Relaxed surfaces of Re3As7 (Im-3m)

Miller indices refer to the conventional cell with roughly a = 8.7 Å. A slab's termination, or an adsorbate's site, needn't be the most stable one. Unless it was free, the lattice is the bulk crystal's, which may come from another functional.

A (211) slab (42 As and 18 Re atoms), relaxed in r2SCAN+rVV10:
60
Lattice="7.5944 0 0 0 12.4015 0 0 0 25.26" pbc="T T F"
As 1.832 8.992 7.14
As 2.918 0.066 7.351
As 3.725 7.878 8.084
As 3.714 4.506 8.206
As 5.848 1.884 8.464
As 0.613 6.164 8.465
Re 5.606 6.168 8.537
As 5.839 10.497 8.452
Re 3.411 10.37 8.64
Re 3.419 2.054 8.681
As 6.749 4.11 9.493
As 6.734 8.267 9.516
Re 1.729 4.07 9.69
Re 1.725 8.337 9.669
As 4.22 0.007 9.8
Re 6.729 0.006 9.762
As 1.231 1.565 9.864
As 1.232 10.873 9.889
As 2.483 6.216 10.814
As 4.999 6.205 10.837
As 3.8 3.096 10.902
As 3.792 9.308 10.879
As 6.332 1.552 11.759
As 6.333 10.846 11.756
Re 0.82 0.004 11.997
As 0.842 4.138 12.018
Re 5.876 4.09 12.011
As 0.83 8.267 12.015
Re 5.868 8.31 12.02
As 3.347 0.005 12.143
As 6.779 6.196 13.117
As 1.689 2.062 13.242
Re 4.249 2.111 13.249
As 1.702 10.336 13.245
Re 4.258 10.293 13.24
Re 1.712 6.197 13.263
As 3.794 4.648 13.501
As 3.793 7.756 13.504
As 6.326 3.105 14.358
As 6.334 9.295 14.381
As 0.048 12.386 14.446
As 5.127 12.398 14.423
As 1.3 4.636 15.396
As 1.3 7.729 15.372
Re 3.397 6.195 15.498
As 5.906 6.194 15.46
Re 0.803 2.131 15.57
Re 0.807 10.266 15.591
As 3.392 10.336 15.744
As 3.376 2.09 15.767
Re 6.707 4.147 16.579
Re 6.715 8.232 16.62
Re 4.52 0.032 16.723
As 1.918 0.037 16.795
As 4.278 4.316 16.796
As 4.287 8.106 16.808
As 6.412 1.695 17.054
As 6.401 10.724 17.176
As 7.208 6.135 17.909
As 0.7 9.61 18.12

A (211) slab (42 As and 18 Re atoms), relaxed in r2SCAN+rVV10 with the first 20 atoms held:
60
Lattice="7.5944 0 0 0 12.4015 0 0 0 24.365" pbc="T T F"
As 2.541 0 10.84
As 7.585 0 10.84
As 1.266 3.1 10.84
As 1.266 9.301 10.84
As 3.797 4.651 11.735
As 3.797 7.751 11.735
As 5.903 2.059 12.029
As 0.841 6.201 12.043
Re 5.869 6.201 11.98
As 5.903 10.343 12.029
Re 3.338 2.113 12.06
Re 3.338 10.289 12.06
As 4.222 0 13.217
Re 1.725 4.088 13.2
As 6.754 4.142 13.231
Re 1.725 8.314 13.2
As 6.754 8.26 13.231
Re 6.788 0 13.28
As 1.266 1.55 13.525
As 1.266 10.851 13.525
As 6.858 2.77 7.166
As 4.684 6.201 7.234
As 6.858 9.632 7.166
As 0.179 6.201 7.361
As 1.219 1.693 8.063
As 1.219 10.708 8.063
As 3.337 4.264 8.271
As 3.337 8.138 8.271
Re 3.123 0 8.527
As 5.668 0 8.511
Re 0.844 4.162 8.627
Re 0.844 8.24 8.627
As 4.215 2.07 9.543
As 4.215 10.331 9.543
Re 6.79 2.119 9.675
As 1.717 6.201 9.726
Re 4.229 6.201 9.727
Re 6.79 10.283 9.675
As 6.311 4.645 9.921
As 6.311 7.756 9.921
As 3.79 3.124 14.333
As 3.79 9.278 14.333
As 2.56 6.201 14.387
As 5.079 6.201 14.419
Re 0.894 0 15.513
As 6.356 1.548 15.455
As 6.356 10.854 15.455
As 3.451 0 15.645
Re 5.882 4.103 15.556
Re 5.882 8.299 15.556
As 0.862 4.097 15.732
As 0.862 8.304 15.732
Re 4.172 2.2 16.489
Re 4.172 10.201 16.489
Re 2.004 6.201 16.725
As 6.973 6.201 16.729
As 1.785 1.891 16.838
As 1.785 10.511 16.838
As 3.84 4.545 17.042
As 3.84 7.857 17.042

A (110) slab (28 As and 12 Re atoms), relaxed in r2SCAN+rVV10 with the first 18 atoms held:
40
Lattice="7.5944 0 0 -2.5315 7.16 0 0 0 26.4128" pbc="T T F"
Re 0.806 1.14 11.402
As 3.372 1.203 11.402
As 0.01 3.58 11.402
As 5.053 3.58 11.402
As 1.691 5.957 11.402
Re 4.257 6.02 11.402
As 6.329 0.895 12.952
As -1.266 6.265 12.952
As 1.691 2.391 13.461
Re 4.257 2.36 13.515
Re 0.806 4.8 13.515
As 3.372 4.769 13.461
As 3.797 0 14.502
As -1.266 3.58 14.502
As 0.841 1.189 15.544
Re 5.869 1.22 15.49
Re -0.806 5.94 15.49
As 4.222 5.971 15.544
As 0.786 1.111 7.169
As 4.277 6.049 7.169
Re 5.973 1.146 7.62
Re -0.91 6.014 7.62
As 3.797 0 8.143
As -1.266 3.58 8.143
As 1.722 2.435 9.243
As 3.341 4.725 9.243
Re 4.315 2.319 9.361
Re 0.748 4.841 9.361
As 6.354 0.877 9.944
As -1.291 6.283 9.944
As 3.81 2.676 16.069
As 1.252 4.484 16.069
Re 1.709 2.417 17.471
Re 3.354 4.743 17.471
As 2.424 0.02 17.704
As -0.789 2.292 17.704
As 5.852 4.868 17.704
As 2.639 7.14 17.704
As 3.517 2.883 19.213
As 1.546 4.277 19.213

A (111) slab (70 As and 30 Re atoms), relaxed in r2SCAN+rVV10:
100
Lattice="12.4015 0 0 6.2008 10.74 0 0 0 27.1577" pbc="T T F"
As 0 0 7.546
As 12.402 5.008 7.857
As 10.538 8.236 7.857
As 14.265 8.236 7.857
Re 2.229 1.287 8.273
Re 10.173 1.287 8.273
Re 6.201 8.166 8.273
As 4.665 0.714 8.552
As 7.737 0.714 8.552
As 2.95 3.683 8.552
As 9.451 3.683 8.552
As 4.486 6.344 8.552
As 7.915 6.344 8.552
As 12.402 2.516 8.835
As 8.38 9.482 8.835
As 16.423 9.482 8.835
Re 10.369 5.986 9.089
Re 14.434 5.986 9.089
Re 12.402 9.507 9.089
As 6.201 3.58 9.647
As 12.402 7.16 9.844
Re 6.201 1.101 10.629
Re 4.054 4.82 10.629
Re 8.348 4.82 10.629
As 2.069 1.195 10.654
As 10.332 1.195 10.654
As 6.201 8.351 10.654
As 10.866 4.47 11.062
As 13.937 4.47 11.062
As 9.304 7.175 11.062
As 15.499 7.175 11.062
As 10.84 9.834 11.062
As 13.963 9.834 11.062
As 4.169 2.407 11.44
As 8.233 2.407 11.44
As 6.201 5.927 11.44
Re 12.402 2.435 11.502
Re 8.309 9.523 11.502
Re 16.494 9.523 11.502
As 0 0 12.276
As 12.402 7.16 12.363
As 6.201 1.201 13.146
Re 12.402 4.725 13.142
As 4.141 4.77 13.146
As 8.261 4.77 13.146
Re 10.293 8.377 13.142
Re 14.51 8.377 13.142
As 3.104 0 13.579
As 9.298 0 13.579
As 1.552 2.688 13.579
As 10.85 2.688 13.579
As 4.649 8.052 13.579
As 7.753 8.052 13.579
Re 4.092 2.363 14.015
Re 8.309 2.363 14.015
Re 6.201 6.015 14.015
As 10.341 5.971 14.011
As 14.462 5.971 14.011
As 12.402 9.539 14.011
As 6.201 3.58 14.795
As 0 0 14.882
Re 2.109 1.217 15.656
Re 10.293 1.217 15.656
As 12.402 4.814 15.717
Re 6.201 8.305 15.656
As 10.369 8.333 15.717
As 14.434 8.333 15.717
As 4.639 0.906 16.096
As 7.763 0.906 16.096
As 3.104 3.565 16.096
As 9.298 3.565 16.096
As 4.666 6.27 16.096
As 7.736 6.27 16.096
As 12.402 2.389 16.504
Re 10.254 5.92 16.528
Re 14.549 5.92 16.528
As 8.27 9.545 16.504
As 16.533 9.545 16.504
Re 12.402 9.639 16.528
As 6.201 3.58 17.314
As 12.402 7.16 17.511
Re 6.201 1.233 18.069
Re 4.168 4.754 18.069
Re 8.234 4.754 18.069
As 2.179 1.258 18.323
As 10.222 1.258 18.323
As 6.201 8.224 18.323
As 10.687 4.396 18.606
As 14.116 4.396 18.606
As 9.151 7.057 18.606
As 15.652 7.057 18.606
As 10.865 10.026 18.606
As 13.938 10.026 18.606
Re 12.402 2.574 18.885
Re 8.43 9.453 18.885
Re 16.374 9.453 18.885
As 4.337 2.504 19.301
As 8.064 2.504 19.301
As 6.201 5.732 19.301
As 0 0 19.612

A (411) slab (70 As and 30 Re atoms), relaxed in r2SCAN+rVV10:
100
Lattice="12.4015 0 0 -6.2008 13.1538 0 0 0 26.2272" pbc="T T F"
As 6.201 12.168 7.443
As 6.201 1.462 8.026
As -1.684 11.705 8.532
As 1.684 11.705 8.532
As 4.384 3.385 8.614
As 8.018 3.385 8.614
Re -4.112 12.161 8.831
Re 4.112 12.161 8.831
As 1.748 1.422 9.022
As 10.654 1.422 9.022
As 3.028 6.397 8.956
As 9.373 6.397 8.956
As 6.201 5.273 9.221
As -4.294 9.678 9.216
As 4.294 9.678 9.216
Re 0 10.064 9.343
Re 4.126 0.891 9.405
Re 8.276 0.891 9.405
Re 0 3.054 9.511
As -1.743 4.702 10.034
As 1.743 4.702 10.034
As 0 7.591 9.951
As 6.201 11.692 10.073
As -2.118 9.255 10.582
As 2.118 9.255 10.582
As 6.201 0.483 10.769
Re 4.162 4.881 10.774
Re 8.239 4.881 10.774
Re 6.201 9.299 10.775
As -3.108 12.416 11.084
As 3.108 12.416 11.084
As 4.131 2.438 11.403
As 8.271 2.438 11.403
Re -2.169 6.799 11.381
Re 2.169 6.799 11.381
As 0 11.241 11.414
As 4.7 7.311 11.45
As 7.701 7.311 11.45
Re 0 2.327 11.665
As 6.201 4.377 12.123
As 6.201 13.077 12.124
As 0 6.26 12.643
As -4.648 10.224 12.573
As 4.648 10.224 12.573
As 2.155 1.939 12.826
Re 6.201 1.942 12.847
As 10.247 1.939 12.826
Re -2.106 10.757 12.765
Re 2.106 10.757 12.765
As 3.097 5.115 13.114
As 9.304 5.115 13.114
As -2.155 8.291 13.401
As 2.155 8.291 13.401
Re 6.201 8.288 13.381
Re -4.094 12.627 13.463
Re 4.094 12.627 13.463
As 0 3.97 13.584
As 4.648 0.007 13.654
As 7.753 0.007 13.654
As 6.201 5.854 14.105
As 0 10.308 14.103
Re 0 7.904 14.562
As 4.7 2.92 14.777
As 7.701 2.92 14.777
Re 2.169 3.432 14.846
Re 10.232 3.432 14.846
As 4.131 7.793 14.825
As 8.271 7.793 14.825
As 6.201 12.144 14.814
As -3.092 10.968 15.143
As 3.092 10.968 15.143
Re 6.201 0.932 15.452
Re 4.162 5.35 15.453
Re 8.239 5.35 15.453
As 6.201 9.748 15.458
As 2.118 0.976 15.645
As 10.283 0.976 15.645
As -1.743 5.529 16.193
As 1.743 5.529 16.193
As 0 11.693 16.154
As 0 2.64 16.277
Re 0 7.177 16.716
Re -4.126 9.34 16.822
Re 4.126 9.34 16.822
Re 0 0.167 16.884
As 4.294 0.552 17.011
As 8.108 0.552 17.011
As 6.201 4.957 17.006
As -1.748 8.808 17.205
As 1.748 8.808 17.205
As 3.028 3.834 17.272
As 9.373 3.834 17.272
Re -2.089 11.224 17.396
Re 2.089 11.224 17.396
As 4.384 6.846 17.613
As 8.018 6.846 17.613
As -4.517 11.679 17.696
As 4.517 11.679 17.696
As 6.201 8.769 18.201
As 0 11.217 18.784

A (211) slab (28 As and 12 Re atoms), relaxed in RPBE:
40
Lattice="7.7029 0 0 0 12.5787 0 0 0 21.7823" pbc="T T F"
As 1.807 9.066 7.148
As 2.927 0.093 7.332
As 3.766 7.988 8.083
As 3.752 4.583 8.253
As 5.927 1.931 8.514
As 0.614 6.237 8.52
As 5.902 10.648 8.491
Re 5.686 6.246 8.572
Re 3.429 10.514 8.601
Re 3.453 2.1 8.67
As 6.822 8.369 9.548
As 6.86 4.167 9.572
As 4.294 0.003 9.739
Re 1.728 8.445 9.707
Re 6.814 0.004 9.785
Re 1.748 4.141 9.768
As 1.253 1.596 9.908
As 1.243 11.029 9.901
As 2.592 6.308 10.843
As 3.834 9.42 10.846
As 3.869 3.158 10.936
As 5.111 6.271 10.94
As 6.46 1.55 11.881
As 6.45 10.982 11.874
Re 5.954 8.438 12.014
Re 0.889 12.575 11.997
As 3.408 12.576 12.044
Re 5.975 4.134 12.075
As 0.881 4.21 12.235
As 0.843 8.412 12.211
Re 4.249 10.479 13.113
Re 4.274 2.065 13.181
Re 2.017 6.333 13.21
As 1.801 1.93 13.291
As 7.089 6.341 13.262
As 1.776 10.648 13.268
As 3.951 7.996 13.53
As 3.937 4.591 13.699
As 4.775 12.486 14.45
As 5.896 3.512 14.635

A (211) slab with H added as an adsorbate (28 As, 1 H and 12 Re atoms), relaxed in RPBE with the first 22 atoms held:
41
Lattice="7.7029 0 0 0 12.5787 0 0 0 21.7823" pbc="T T F"
As 1.807 9.066 5.898
As 2.927 0.093 6.082
As 3.766 7.988 6.833
As 3.752 4.583 7.003
As 5.902 10.648 7.241
As 5.927 1.931 7.264
As 0.614 6.237 7.27
Re 5.686 6.246 7.322
Re 3.453 2.1 7.42
Re 3.429 10.514 7.351
As 6.86 4.167 8.322
As 6.822 8.369 8.298
As 4.294 0.003 8.489
Re 6.814 0.004 8.535
Re 1.748 4.141 8.518
Re 1.728 8.445 8.457
As 1.253 1.596 8.658
As 1.243 11.029 8.651
As 2.592 6.308 9.593
As 3.834 9.42 9.596
As 3.869 3.158 9.686
As 5.111 6.271 9.69
As 6.459 1.561 10.634
As 6.437 10.995 10.624
Re 0.883 0.011 10.75
As 3.403 0.014 10.795
Re 5.987 4.143 10.819
Re 5.938 8.448 10.767
As 0.879 4.22 10.948
As 0.816 8.466 10.972
Re 4.272 2.085 11.931
Re 4.237 10.493 11.864
As 1.798 1.963 12.033
Re 1.945 6.383 12.016
As 7.041 6.366 11.979
As 1.765 10.674 12.03
As 3.925 8.022 12.317
As 3.983 4.629 12.422
As 4.76 12.498 13.201
H 1.624 5.36 13.313
As 5.873 3.517 13.409

A (211) slab with H added as an adsorbate (28 As, 1 H and 12 Re atoms), relaxed in RPBE with the first 22 atoms held:
41
Lattice="7.7029 0 0 0 12.5787 0 0 0 21.7823" pbc="T T F"
As 1.807 9.066 5.898
As 2.927 0.093 6.082
As 3.766 7.988 6.833
As 3.752 4.583 7.003
As 5.902 10.648 7.241
As 5.927 1.931 7.264
As 0.614 6.237 7.27
Re 5.686 6.246 7.322
Re 3.453 2.1 7.42
Re 3.429 10.514 7.351
As 6.86 4.167 8.322
As 6.822 8.369 8.298
As 4.294 0.003 8.489
Re 6.814 0.004 8.535
Re 1.748 4.141 8.518
Re 1.728 8.445 8.457
As 1.253 1.596 8.658
As 1.243 11.029 8.651
As 2.592 6.308 9.593
As 3.834 9.42 9.596
As 3.869 3.158 9.686
As 5.111 6.271 9.69
As 6.482 1.558 10.612
As 6.492 10.987 10.629
Re 0.912 12.573 10.739
Re 5.986 4.139 10.819
Re 5.928 8.467 10.761
As 3.435 12.568 10.824
As 0.832 8.38 10.938
As 0.892 4.201 10.989
Re 4.303 2.08 11.914
Re 4.285 10.466 11.909
Re 2.023 6.33 11.966
As 7.085 6.333 12.033
As 1.734 10.63 11.991
As 1.821 1.933 12.062
As 3.939 7.976 12.275
As 3.936 4.586 12.445
As 5.076 12.577 13.123
As 5.926 3.541 13.371
H 3.724 10.544 13.493
